Relaxed structures from a DFT study of these cases:
- MoCl5 adsorbed on a full inhibitor layer of benzotriazole (bound by benzotriazole + OH* → C6H4N3* + H2O; 2.1 per nm²) on amorphous SiO2 with 4.1 OH per nm²
- the reaction O-H* + MoCl5 → O-MoCl4* + HCl at a full inhibitor layer of benzotriazole (bound by benzotriazole + OH* → C6H4N3* + H2O; 2.1 per nm²) on amorphous SiO2 with 4.1 OH per nm²
- the reaction [C6H4N3]* + MoCl5 → Cl* + [C6H4N3]MoCl4 at a full inhibitor layer of benzotriazole (bound by benzotriazole + OH* → C6H4N3* + H2O; 2.1 per nm²) on amorphous SiO2 with 4.1 OH per nm²
- MoCl5 adsorbed on a full inhibitor layer of benzotriazole (bound by benzotriazole + OH* → C6H4N3* + H2O; 2.1 per nm²), less one molecule per cell, on amorphous SiO2 with 4.1 OH per nm²
- the reaction O-H* + MoCl5 → O-MoCl4* + HCl at a full inhibitor layer of benzotriazole (bound by benzotriazole + OH* → C6H4N3* + H2O; 2.1 per nm²), less one molecule per cell, on amorphous SiO2 with 4.1 OH per nm²
- the reaction [C6H4N3]* + MoCl5 → Cl* + [C6H4N3]MoCl4 at a full inhibitor layer of benzotriazole (bound by benzotriazole + OH* → C6H4N3* + H2O; 2.1 per nm²), less one molecule per cell, on amorphous SiO2 with 4.1 OH per nm²

They can include metastable forms and reference structures, such as a clean host or a free molecule. Learned potentials proposed many of the starting structures, and made any amorphous part.

A slab (C18Cl5H21MoN9O57Si29, net moment 1 μB), relaxed in r2SCAN+rVV10 with the first 34 atoms held:
140
Lattice="12.0481 0 0 -0.1842 12.0409 0 0 0 27.5" pbc="T T F"
H 6.495 8.504 6
H 1.397 2.37 6.221
H 5.891 4.253 6.189
H 11.44 11.547 6.235
O 0.269 11.591 6.618
O 0.771 2.226 6.933
O 8.161 3.645 7.092
H 10.633 4.226 7.212
Si 6.606 3.958 7.436
Si 6.571 8.685 7.449
Si 0.771 0.764 7.654
O 7.192 10.182 7.743
H 2.94 4.14 7.884
Si 9.444 3.98 8.027
O 5.941 2.668 8.148
O 7.549 7.546 8.092
O 5.076 8.57 8.086
O 2.237 0.405 8.21
O 6.488 5.182 8.481
O 9.145 0.083 8.704
O 11.695 0.874 8.784
O 9.067 5.368 8.81
O 3.884 10.753 8.875
O 9.703 2.679 8.951
Si 7.654 6.183 8.968
Si 7.948 10.878 9
Si 3.326 0.06 9.347
Si 10.2 1.178 9.301
Si 4.285 9.267 9.312
O 8.806 9.659 9.647
O 2.968 8.441 9.835
O 6.863 11.426 10.101
O 5.329 9.28 10.562
O 2.308 11.819 10.685
Si 3.008 4.306 9.333
O 2.995 5.9 9.475
O 4.469 1.168 9.659
Si 5.358 2.52 9.664
O 4.379 3.753 9.983
O 1.8 3.618 10.168
O 7.31 6.443 10.524
Si 2.845 7.029 10.59
O 6.529 2.639 10.795
O 10.334 1.091 10.905
Si 9.215 9.481 11.208
O 1.408 6.801 11.32
O 10.709 9.997 11.456
O 11.736 3.275 11.56
O 4.135 7.037 11.587
O 9.046 3.181 11.746
Si 1.305 3.326 11.685
O 9.012 7.966 11.726
Si 7.108 11.474 11.713
Si 10.454 2.366 11.906
Si 7.661 7.095 11.947
Si 4.965 8.409 11.922
Si 7.606 2.457 11.99
Si 2.018 0.306 12.139
O 7.906 0.873 12.087
O 8.216 10.381 12.082
O 1.98 1.94 12.215
O 0.325 11.841 12.322
O 6.413 7.98 12.51
O 1.676 4.587 12.673
O 5.879 11.222 12.727
Si 1.174 6.134 12.788
Si 11.436 10.621 12.758
O 3.964 9.249 12.867
O 7.978 5.965 13.069
O 2.776 11.637 13.25
O 0.269 9.378 13.299
O 10.7 1.84 13.407
O 11.697 6.132 13.411
O 7.157 2.858 13.5
O 1.918 7.207 13.763
O 10.341 11.25 13.799
Si 3.376 10.302 13.954
Si 10.227 0.681 14.417
Si 1.159 8.535 14.357
Si 5.972 11.27 14.385
Si 8.3 6.14 14.633
O 6.168 0.793 14.77
Si 7.334 1.875 14.793
O 8.745 1.079 14.88
Si 11.204 6.677 14.864
O 9.638 7.032 14.855
O 2.278 9.551 14.89
O 7.258 10.51 14.945
O 4.574 10.696 14.943
N 5.781 6.254 15.275
O 8.543 4.743 15.405
N 6.915 6.951 15.365
O 0.048 7.923 15.385
H 7.228 9.649 15.412
N 0.505 0.471 15.704
N 11.251 0.754 15.852
H 7.549 3.689 15.998
H 3.07 5.796 16.013
O 7.128 2.79 16.139
N 11.463 5.425 16.106
C 4.943 6.903 16.101
H 9.206 4.851 16.177
N 6.9 8.01 16.186
C 3.609 6.626 16.448
N 0.665 5.144 16.458
Cl 4.27 2.994 16.629
C 5.643 8.001 16.676
H 2.897 11.996 16.826
C 0.951 0.409 16.971
N 10.527 5.134 17.029
N 10.799 0.87 17.101
C 3.028 7.467 17.363
C 2.236 0.136 17.478
C 5.027 8.853 17.607
C 0.553 4.628 17.695
H 2.001 7.295 17.663
C 11.898 0.649 17.844
Cl 5.739 0.34 17.858
C 3.726 8.567 17.933
H 5.561 9.688 18.042
Mo 6.008 2.647 18.06
C 11.223 4.624 18.058
H 2.594 4.226 18.337
Cl 6.486 4.916 18.276
C 1.545 4.205 18.6
H 3.205 9.197 18.643
C 2.36 0.096 18.846
Cl 8.084 2.179 18.888
C -0.001 0.589 19.241
C 10.801 4.21 19.333
H 3.148 11.937 19.279
H 9.757 4.236 19.613
C 1.257 0.309 19.715
C 1.113 3.803 19.837
H 11.202 0.751 19.897
Cl 4.777 2.667 19.957
C 11.786 3.81 20.198
H 1.841 3.479 20.569
H 1.424 0.248 20.784
H 11.516 3.496 21.199

A slab (C18Cl5H21MoN9O57Si29, net moment 1 μB), relaxed in r2SCAN+rVV10 with the first 34 atoms held:
140
Lattice="12.0481 0 0 -0.1842 12.0409 0 0 0 27.5" pbc="T T F"
H 6.495 8.504 6
H 1.397 2.37 6.221
H 5.891 4.253 6.189
H 11.44 11.547 6.235
O 0.269 11.591 6.618
O 0.771 2.226 6.933
O 8.161 3.645 7.092
H 10.633 4.226 7.212
Si 6.606 3.958 7.436
Si 6.571 8.685 7.449
Si 0.771 0.764 7.654
O 7.192 10.182 7.743
H 2.94 4.14 7.884
Si 9.444 3.98 8.027
O 5.941 2.668 8.148
O 7.549 7.546 8.092
O 5.076 8.57 8.086
O 2.237 0.405 8.21
O 6.488 5.182 8.481
O 9.145 0.083 8.704
O 11.695 0.874 8.784
O 9.067 5.368 8.81
O 3.884 10.753 8.875
O 9.703 2.679 8.951
Si 7.654 6.183 8.968
Si 7.948 10.878 9
Si 3.326 0.06 9.347
Si 10.2 1.178 9.301
Si 4.285 9.267 9.312
O 8.806 9.659 9.647
O 2.968 8.441 9.835
O 6.863 11.426 10.101
O 5.329 9.28 10.562
O 2.308 11.819 10.685
Si 3.013 4.298 9.331
O 3.011 5.895 9.475
O 4.468 1.164 9.653
Si 5.364 2.51 9.673
O 4.383 3.746 9.987
O 1.794 3.609 10.147
O 7.302 6.462 10.518
Si 2.853 7.026 10.583
O 6.504 2.59 10.839
O 10.351 1.123 10.899
Si 9.207 9.474 11.209
O 1.415 6.796 11.312
O 11.717 3.33 11.544
O 10.694 10.001 11.479
O 4.134 7.04 11.592
Si 1.291 3.327 11.665
O 9.022 7.957 11.724
Si 7.114 11.472 11.713
O 8.996 3.192 11.756
Si 10.429 2.416 11.882
Si 7.662 7.104 11.945
Si 4.966 8.413 11.922
Si 7.588 2.408 12.043
Si 2.004 0.302 12.132
O 7.975 0.841 12.074
O 8.185 10.343 12.086
O 1.946 1.931 12.186
O 0.325 11.81 12.36
O 6.408 7.977 12.516
O 1.735 4.574 12.643
O 5.878 11.27 12.734
Si 1.219 6.114 12.776
Si 11.416 10.602 12.791
O 3.972 9.264 12.866
O 7.978 5.968 13.043
O 2.758 11.645 13.256
O 10.685 1.873 13.362
O 11.763 6.066 13.423
O 0.221 9.348 13.357
O 7.11 2.709 13.56
O 1.953 7.202 13.749
O 10.337 11.259 13.836
Si 3.371 10.312 13.953
Si 10.334 0.733 14.418
Si 1.165 8.503 14.368
Si 6.007 11.206 14.389
Si 8.514 5.774 14.537
O 8.927 4.268 14.824
Si 11.328 6.534 14.923
O 9.74 6.778 14.915
O 2.277 9.54 14.884
O 7.174 10.225 14.891
O 4.564 10.724 14.935
O 6.401 0.636 14.955
O 8.906 1.107 15.034
Si 7.439 1.87 14.952
H 7.035 9.261 14.981
N 0.673 1.666 15.303
O 0.105 7.834 15.417
N 11.684 0.862 15.577
H 9.602 4.17 15.581
N 7.2 6.271 15.639
H 3.36 2.475 15.687
N 6.727 7.515 15.734
C 1.637 1.224 16.129
N 11.715 5.273 16.121
C 2.968 1.657 16.279
O 7.146 2.675 16.298
H 7.056 3.651 16.334
N 10.841 4.345 16.539
N 6.664 5.389 16.48
N 11.712 11.963 16.505
Cl 9.542 9.605 16.625
N 0.843 5.266 16.743
C 5.804 7.44 16.715
C 1.12 0.135 16.886
H 4.962 9.442 16.897
C 3.737 0.983 17.194
C 5.769 6.1 17.185
H 4.775 1.265 17.322
C 4.957 8.424 17.261
C 11.484 3.688 17.512
C 0.73 4.267 17.636
C 1.735 11.509 17.835
C 3.03 11.95 17.966
H 10.082 2.184 18.222
C 4.908 5.706 18.223
C 11.066 2.624 18.328
C 4.109 8.014 18.259
Cl 9.211 6.605 18.365
H 1.339 10.689 18.42
C 1.647 3.781 18.584
H 4.909 4.687 18.587
Mo 9.785 8.818 18.619
H 2.637 4.205 18.665
C 4.088 6.678 18.74
H 3.426 8.73 18.7
H 3.688 11.466 18.678
Cl 11.902 8.032 18.943
C 11.976 2.177 19.252
C 1.224 2.746 19.378
H 3.398 6.43 19.537
Cl 7.846 8.997 19.792
Cl 10.48 10.681 19.763
H 11.71 1.352 19.901
H 1.898 2.33 20.117

A slab (C18H21N9O57Si29), relaxed in r2SCAN+rVV10 with the first 34 atoms held:
134
Lattice="12.0481 0 0 -0.1842 12.0409 0 0 0 27.5" pbc="T T F"
H 6.495 8.504 6
H 1.397 2.37 6.221
H 5.891 4.253 6.189
H 11.44 11.547 6.235
O 0.269 11.591 6.618
O 0.771 2.226 6.933
O 8.161 3.645 7.092
H 10.633 4.226 7.212
Si 6.606 3.958 7.436
Si 6.571 8.685 7.449
Si 0.771 0.764 7.654
O 7.192 10.182 7.743
H 2.94 4.14 7.884
Si 9.444 3.98 8.027
O 5.941 2.668 8.148
O 7.549 7.546 8.092
O 5.076 8.57 8.086
O 2.237 0.405 8.21
O 6.488 5.182 8.481
O 9.145 0.083 8.704
O 11.695 0.874 8.784
O 9.067 5.368 8.81
O 3.884 10.753 8.875
O 9.703 2.679 8.951
Si 7.654 6.183 8.968
Si 7.948 10.878 9
Si 3.326 0.06 9.347
Si 10.2 1.178 9.301
Si 4.285 9.267 9.312
O 8.806 9.659 9.647
O 2.968 8.441 9.835
O 6.863 11.426 10.101
O 5.329 9.28 10.562
O 2.308 11.819 10.685
Si 3.006 4.298 9.333
O 2.99 5.893 9.485
O 4.465 1.166 9.654
Si 5.36 2.514 9.669
O 4.379 3.75 9.984
O 1.793 3.6 10.154
O 7.298 6.47 10.514
Si 2.848 7.029 10.592
O 6.504 2.596 10.827
O 10.355 1.122 10.898
Si 9.221 9.484 11.207
O 1.417 6.801 11.339
O 10.708 10.007 11.486
O 11.721 3.326 11.562
O 4.138 7.04 11.591
O 8.997 3.197 11.735
Si 1.295 3.323 11.675
O 9.032 7.966 11.712
Si 7.12 11.475 11.714
Si 10.425 2.415 11.881
Si 7.675 7.113 11.934
Si 4.973 8.411 11.922
Si 7.589 2.419 12.026
Si 2.015 0.296 12.139
O 7.97 0.849 12.071
O 8.2 10.353 12.084
O 1.951 1.926 12.198
O 0.343 11.796 12.393
O 6.416 7.973 12.52
O 1.747 4.571 12.651
O 5.895 11.258 12.743
Si 1.234 6.11 12.803
Si 11.416 10.598 12.813
O 3.982 9.259 12.871
O 8.023 5.972 13.014
O 2.786 11.648 13.255
O 10.652 1.867 13.361
O 0.204 9.332 13.386
O 7.106 2.733 13.537
O 11.791 6.041 13.489
O 1.969 7.206 13.768
O 10.33 11.261 13.843
Si 3.392 10.314 13.956
Si 10.306 0.729 14.422
Si 1.175 8.506 14.388
Si 6.025 11.228 14.4
Si 8.547 5.788 14.511
O 8.949 4.275 14.771
O 6.36 0.681 14.934
Si 7.422 1.894 14.929
O 9.758 6.786 14.945
O 2.287 9.552 14.884
O 7.234 10.331 14.944
O 4.587 10.717 14.938
O 8.88 1.122 15.039
Si 11.345 6.541 14.975
H 7.201 9.364 15.053
N 0.599 1.768 15.303
O 0.146 7.825 15.463
N 11.665 0.893 15.57
H 3.246 2.709 15.645
H 9.58 4.164 15.554
N 7.207 6.303 15.571
N 6.902 7.578 15.809
C 1.599 1.365 16.103
N 6.365 5.403 16.079
C 2.909 1.865 16.236
H 6.884 3.687 16.173
N 11.673 5.293 16.219
O 7.151 2.746 16.257
C 5.776 7.51 16.549
N 11.761 11.987 16.471
N 10.772 4.371 16.586
C 5.432 6.14 16.707
C 1.159 0.23 16.84
N 0.772 5.26 16.892
H 5.255 9.57 17.015
C 3.734 1.215 17.119
C 4.996 8.527 17.126
H 4.761 1.542 17.228
C 4.28 5.749 17.408
H 4.008 4.705 17.488
C 11.369 3.68 17.564
C 0.611 4.244 17.761
C 3.878 8.124 17.812
C 1.829 11.632 17.757
C 3.285 0.097 17.876
C 3.519 6.758 17.944
H 9.93 2.156 18.138
C 10.908 2.586 18.315
H 3.234 8.873 18.256
H 1.493 10.773 18.325
H 2.603 6.517 18.466
H 3.8 11.669 18.559
C 1.473 3.726 18.747
H 2.455 4.143 18.921
C 11.772 2.095 19.26
C 1.009 2.661 19.476
H 11.477 1.241 19.856
H 1.644 2.222 20.236

A slab (C18Cl5H21MoN9O57Si29, net moment 1 μB), relaxed in r2SCAN+rVV10 with the first 34 atoms held:
140
Lattice="12.0481 0 0 -0.1842 12.0409 0 0 0 27.5" pbc="T T F"
H 6.495 8.504 6
H 1.397 2.37 6.221
H 5.891 4.253 6.189
H 11.44 11.547 6.235
O 0.269 11.591 6.618
O 0.771 2.226 6.933
O 8.161 3.645 7.092
H 10.633 4.226 7.212
Si 6.606 3.958 7.436
Si 6.571 8.685 7.449
Si 0.771 0.764 7.654
O 7.192 10.182 7.743
H 2.94 4.14 7.884
Si 9.444 3.98 8.027
O 5.941 2.668 8.148
O 7.549 7.546 8.092
O 5.076 8.57 8.086
O 2.237 0.405 8.21
O 6.488 5.182 8.481
O 9.145 0.083 8.704
O 11.695 0.874 8.784
O 9.067 5.368 8.81
O 3.884 10.753 8.875
O 9.703 2.679 8.951
Si 7.654 6.183 8.968
Si 7.948 10.878 9
Si 3.326 0.06 9.347
Si 10.2 1.178 9.301
Si 4.285 9.267 9.312
O 8.806 9.659 9.647
O 2.968 8.441 9.835
O 6.863 11.426 10.101
O 5.329 9.28 10.562
O 2.308 11.819 10.685
Si 3 4.3 9.333
O 2.974 5.893 9.482
O 4.47 1.168 9.661
Si 5.358 2.522 9.668
O 4.376 3.755 9.982
O 1.795 3.588 10.153
O 7.314 6.444 10.526
Si 2.838 7.03 10.592
O 6.516 2.643 10.82
O 10.315 1.085 10.906
Si 9.223 9.479 11.205
O 1.4 6.822 11.321
O 10.723 9.984 11.437
O 11.724 3.259 11.548
O 4.136 7.03 11.579
Si 1.294 3.318 11.674
O 9.01 7.968 11.728
Si 7.106 11.463 11.71
O 9.033 3.168 11.779
Si 10.446 2.354 11.914
Si 4.959 8.405 11.917
Si 7.589 2.451 12.021
Si 7.659 7.099 11.951
Si 2.018 0.303 12.138
O 7.879 0.866 12.11
O 8.232 10.39 12.076
O 1.975 1.937 12.22
O 0.322 11.843 12.32
O 6.407 7.984 12.509
O 1.659 4.593 12.636
Si 11.45 10.603 12.741
O 5.871 11.182 12.71
Si 1.145 6.133 12.776
O 3.944 9.239 12.855
O 7.966 5.98 13.083
O 11.651 6.172 13.349
O 0.303 9.37 13.264
O 2.765 11.628 13.257
O 10.715 1.818 13.409
O 7.155 2.834 13.55
O 1.899 7.179 13.776
O 10.343 11.221 13.773
Si 3.361 10.284 13.952
Si 10.252 0.644 14.405
Si 1.147 8.519 14.352
Si 5.973 11.209 14.364
Si 8.277 6.144 14.656
O 6.189 0.728 14.764
Si 7.354 1.811 14.811
Si 11.179 6.673 14.828
O 8.772 1.043 14.874
O 9.613 7.025 14.87
O 2.277 9.521 14.895
O 7.254 10.424 14.897
O 4.57 10.662 14.937
N 5.769 6.215 15.27
N 6.874 6.953 15.374
O 0.01 7.931 15.359
H 7.202 9.601 15.43
O 8.52 4.772 15.454
H 7.757 4.205 15.666
N 0.594 4.636 15.772
N 11.253 0.653 15.858
N 0.171 12.005 15.858
N 11.541 5.372 15.963
H 3.082 5.643 15.951
C 4.889 6.839 16.073
O 7.133 2.661 16.199
N 6.802 8.015 16.185
C 3.566 6.499 16.402
C 5.537 7.964 16.653
H 2.707 3.017 16.768
N 10.842 1.132 17.032
C 0.916 4.228 17.012
C 0.544 12.034 17.148
N 11.129 5.506 17.231
H 2.412 10.927 17.223
C 2.944 7.293 17.33
H 9.168 4.264 17.421
C 1.995 3.446 17.461
Cl 4.661 1.14 17.554
H 1.93 7.063 17.638
C 4.872 8.785 17.583
C 1.66 11.465 17.786
Cl 7.738 0.253 17.899
C 11.791 0.713 17.885
C -0.022 4.787 17.928
C 3.592 8.417 17.913
Mo 6.566 2.25 17.96
H 5.358 9.649 18.019
Cl 5.464 4.282 18.076
Cl 8.845 3.637 18.52
H 3.042 8.997 18.643
C 2.115 3.286 18.816
C 1.731 11.616 19.149
H 2.942 2.71 19.21
C 11.879 0.844 19.282
C 0.11 4.595 19.315
C 1.189 3.857 19.73
H 2.574 11.199 19.688
H 11.119 1.375 19.841
C 0.916 0.264 19.889
H 11.458 5.037 20.011
Cl 6.65 2.18 20.246
H 1.348 3.697 20.79
H 1.026 0.333 20.964

A slab (C18Cl4H20MoN9O57Si29, net moment 1 μB), relaxed in r2SCAN+rVV10 with the first 34 atoms held:
138
Lattice="12.0481 0 0 -0.1842 12.0409 0 0 0 27.5" pbc="T T F"
H 6.495 8.504 6
H 1.397 2.37 6.221
H 5.891 4.253 6.189
H 11.44 11.547 6.235
O 0.269 11.591 6.618
O 0.771 2.226 6.933
O 8.161 3.645 7.092
H 10.633 4.226 7.212
Si 6.606 3.958 7.436
Si 6.571 8.685 7.449
Si 0.771 0.764 7.654
O 7.192 10.182 7.743
H 2.94 4.14 7.884
Si 9.444 3.98 8.027
O 5.941 2.668 8.148
O 7.549 7.546 8.092
O 5.076 8.57 8.086
O 2.237 0.405 8.21
O 6.488 5.182 8.481
O 9.145 0.083 8.704
O 11.695 0.874 8.784
O 9.067 5.368 8.81
O 3.884 10.753 8.875
O 9.703 2.679 8.951
Si 7.654 6.183 8.968
Si 7.948 10.878 9
Si 3.326 0.06 9.347
Si 10.2 1.178 9.301
Si 4.285 9.267 9.312
O 8.806 9.659 9.647
O 2.968 8.441 9.835
O 6.863 11.426 10.101
O 5.329 9.28 10.562
O 2.308 11.819 10.685
Si 3.01 4.3 9.331
O 3.009 5.895 9.467
O 4.472 1.164 9.659
Si 5.359 2.516 9.664
O 4.379 3.747 9.988
O 1.798 3.603 10.152
O 7.293 6.459 10.512
Si 2.853 7.024 10.579
O 6.529 2.627 10.799
O 10.324 1.096 10.907
Si 9.206 9.472 11.208
O 1.413 6.8 11.294
O 11.727 3.277 11.547
O 10.698 9.99 11.456
O 4.139 7.033 11.581
Si 1.298 3.32 11.671
O 9.008 7.958 11.726
Si 7.102 11.468 11.716
O 9.033 3.171 11.784
Si 10.452 2.367 11.913
Si 7.661 7.083 11.943
Si 4.97 8.402 11.922
Si 7.591 2.445 12.006
Si 2.002 0.298 12.135
O 7.903 0.863 12.106
O 8.2 10.366 12.084
O 1.964 1.932 12.21
O 0.31 11.831 12.314
O 6.41 7.958 12.525
O 1.684 4.585 12.641
O 5.873 11.223 12.737
Si 1.173 6.128 12.756
Si 11.418 10.616 12.76
O 3.975 9.242 12.875
O 7.991 5.912 13.007
O 2.751 11.618 13.247
O 11.682 6.152 13.323
O 0.245 9.378 13.319
O 10.729 1.837 13.41
O 7.097 2.834 13.511
O 1.913 7.196 13.742
O 10.314 11.255 13.787
Si 3.359 10.288 13.952
Si 10.243 0.689 14.42
Si 1.14 8.508 14.351
Si 5.963 11.25 14.394
Si 8.383 5.932 14.565
O 6.212 0.764 14.815
Si 7.35 1.882 14.804
Si 11.203 6.62 14.808
O 9.63 6.938 14.843
O 8.775 1.124 14.907
O 2.267 9.521 14.884
O 4.544 10.717 14.943
O 7.216 10.452 14.98
O 8.771 4.455 15.069
H 7.184 9.525 15.289
N 6.982 6.581 15.429
O 0.033 7.866 15.367
N 5.926 5.768 15.47
N 0.53 0.462 15.69
N 11.267 0.691 15.856
H 9.221 4.479 15.94
N 0.678 4.702 15.937
N 11.527 5.278 15.913
N 6.837 7.775 16.02
O 7.105 2.704 16.225
H 3.241 5.208 16.182
C 5.008 6.473 16.151
C 3.689 6.139 16.502
C 5.582 7.724 16.513
H 2.907 11.849 16.758
C 0.94 0.12 16.923
N 10.745 5.071 16.983
N 10.777 0.502 17.083
C 0.693 4.055 17.118
H 2.632 3.071 17.218
C 3 7.063 17.244
C 4.857 8.658 17.276
C 2.038 11.838 17.404
H 1.979 6.854 17.541
C 3.582 8.3 17.633
H 5.288 9.611 17.559
C 1.703 3.292 17.727
C 11.858 0.139 17.792
C 11.502 4.296 17.781
Cl 5.699 0.685 17.988
Mo 6.783 2.743 17.992
H 2.979 8.989 18.211
Cl 7.776 4.81 18.329
C 2.132 11.514 18.734
Cl 4.891 3.653 18.818
C 1.456 2.85 19.001
C 11.256 3.807 19.076
H 3.102 11.271 19.152
C 11.793 11.835 19.151
Cl 8.283 1.848 19.409
H 2.213 2.27 19.513
H 10.316 3.999 19.574
C 0.999 11.498 19.594
C 0.227 3.106 19.666
H 10.93 11.836 19.803
H 1.142 11.218 20.631
H 0.097 2.722 20.671

A slab (C18H21N9O57Si29), relaxed in r2SCAN+rVV10 with the first 34 atoms held:
134
Lattice="12.0481 0 0 -0.1842 12.0409 0 0 0 27.5" pbc="T T F"
H 6.495 8.504 6
H 1.397 2.37 6.221
H 5.891 4.253 6.189
H 11.44 11.547 6.235
O 0.269 11.591 6.618
O 0.771 2.226 6.933
O 8.161 3.645 7.092
H 10.633 4.226 7.212
Si 6.606 3.958 7.436
Si 6.571 8.685 7.449
Si 0.771 0.764 7.654
O 7.192 10.182 7.743
H 2.94 4.14 7.884
Si 9.444 3.98 8.027
O 5.941 2.668 8.148
O 7.549 7.546 8.092
O 5.076 8.57 8.086
O 2.237 0.405 8.21
O 6.488 5.182 8.481
O 9.145 0.083 8.704
O 11.695 0.874 8.784
O 9.067 5.368 8.81
O 3.884 10.753 8.875
O 9.703 2.679 8.951
Si 7.654 6.183 8.968
Si 7.948 10.878 9
Si 3.326 0.06 9.347
Si 10.2 1.178 9.301
Si 4.285 9.267 9.312
O 8.806 9.659 9.647
O 2.968 8.441 9.835
O 6.863 11.426 10.101
O 5.329 9.28 10.562
O 2.308 11.819 10.685
Si 3.013 4.304 9.332
O 3.013 5.9 9.471
O 4.467 1.165 9.654
Si 5.361 2.513 9.671
O 4.383 3.749 9.984
O 1.798 3.622 10.161
O 7.322 6.453 10.524
Si 2.854 7.027 10.585
O 6.502 2.591 10.834
O 10.358 1.122 10.898
Si 9.208 9.481 11.21
O 1.413 6.794 11.308
O 10.687 10.035 11.475
O 11.726 3.323 11.551
O 4.136 7.039 11.59
O 9 3.212 11.709
Si 1.299 3.334 11.679
O 9.027 7.969 11.733
Si 7.112 11.49 11.704
Si 10.424 2.426 11.866
Si 4.975 8.405 11.924
Si 7.602 2.425 12.021
Si 7.674 7.093 11.954
Si 2.025 0.307 12.141
O 7.986 0.853 12.06
O 8.18 10.352 12.099
O 1.965 1.938 12.193
O 0.339 11.832 12.395
O 6.424 7.978 12.506
O 1.717 4.586 12.662
O 5.872 11.306 12.719
Si 1.206 6.13 12.78
Si 11.415 10.623 12.793
O 3.985 9.267 12.862
O 8.01 5.968 13.06
O 0.21 9.36 13.345
O 2.796 11.654 13.254
O 10.614 1.901 13.361
O 11.749 6.1 13.436
O 7.164 2.732 13.547
O 1.945 7.226 13.739
O 10.307 11.273 13.823
Si 3.401 10.314 13.956
H 7.992 10.183 14.336
Si 10.313 0.747 14.415
Si 1.168 8.533 14.36
Si 6.007 11.236 14.373
Si 8.427 5.95 14.611
O 7.181 10.245 14.849
O 6.328 0.683 14.94
Si 7.413 1.866 14.928
Si 11.308 6.604 14.924
O 9.733 6.866 14.928
O 2.278 9.57 14.868
O 4.602 10.695 14.942
O 8.872 1.086 15.036
O 8.721 4.458 15.109
N 0.597 1.815 15.261
N 5.863 6.278 15.301
O 0.118 7.877 15.424
N 11.69 0.907 15.526
N 7.118 6.686 15.531
H 3.225 2.823 15.579
H 9.515 4.356 15.744
C 1.63 1.406 16.012
H 3.1 6.271 15.972
C 2.928 1.94 16.132
N 11.692 5.352 16.138
H 7.456 3.614 16.199
C 5.158 6.929 16.242
O 7.094 2.72 16.254
N 11.84 11.97 16.378
C 3.783 6.893 16.533
N 7.303 7.536 16.544
N 10.837 4.416 16.571
C 1.241 0.231 16.718
N 0.835 5.344 16.724
C 3.793 1.278 16.965
C 6.057 7.724 17.01
H 4.807 1.64 17.072
C 11.517 3.745 17.513
C 0.759 4.336 17.61
C 3.351 7.676 17.574
C 1.959 11.612 17.573
C 3.402 0.109 17.675
H 2.298 7.672 17.831
C 5.59 8.531 18.065
H 1.674 10.708 18.097
H 10.171 2.19 18.224
C 11.146 2.652 18.313
C 4.243 8.491 18.324
H 3.956 11.659 18.298
C 1.713 3.858 18.526
H 2.695 4.306 18.593
H 6.272 9.146 18.638
H 3.838 9.091 19.131
C 0.047 2.198 19.194
C 1.332 2.795 19.304
H 11.867 1.347 19.824
H 2.034 2.377 20.016
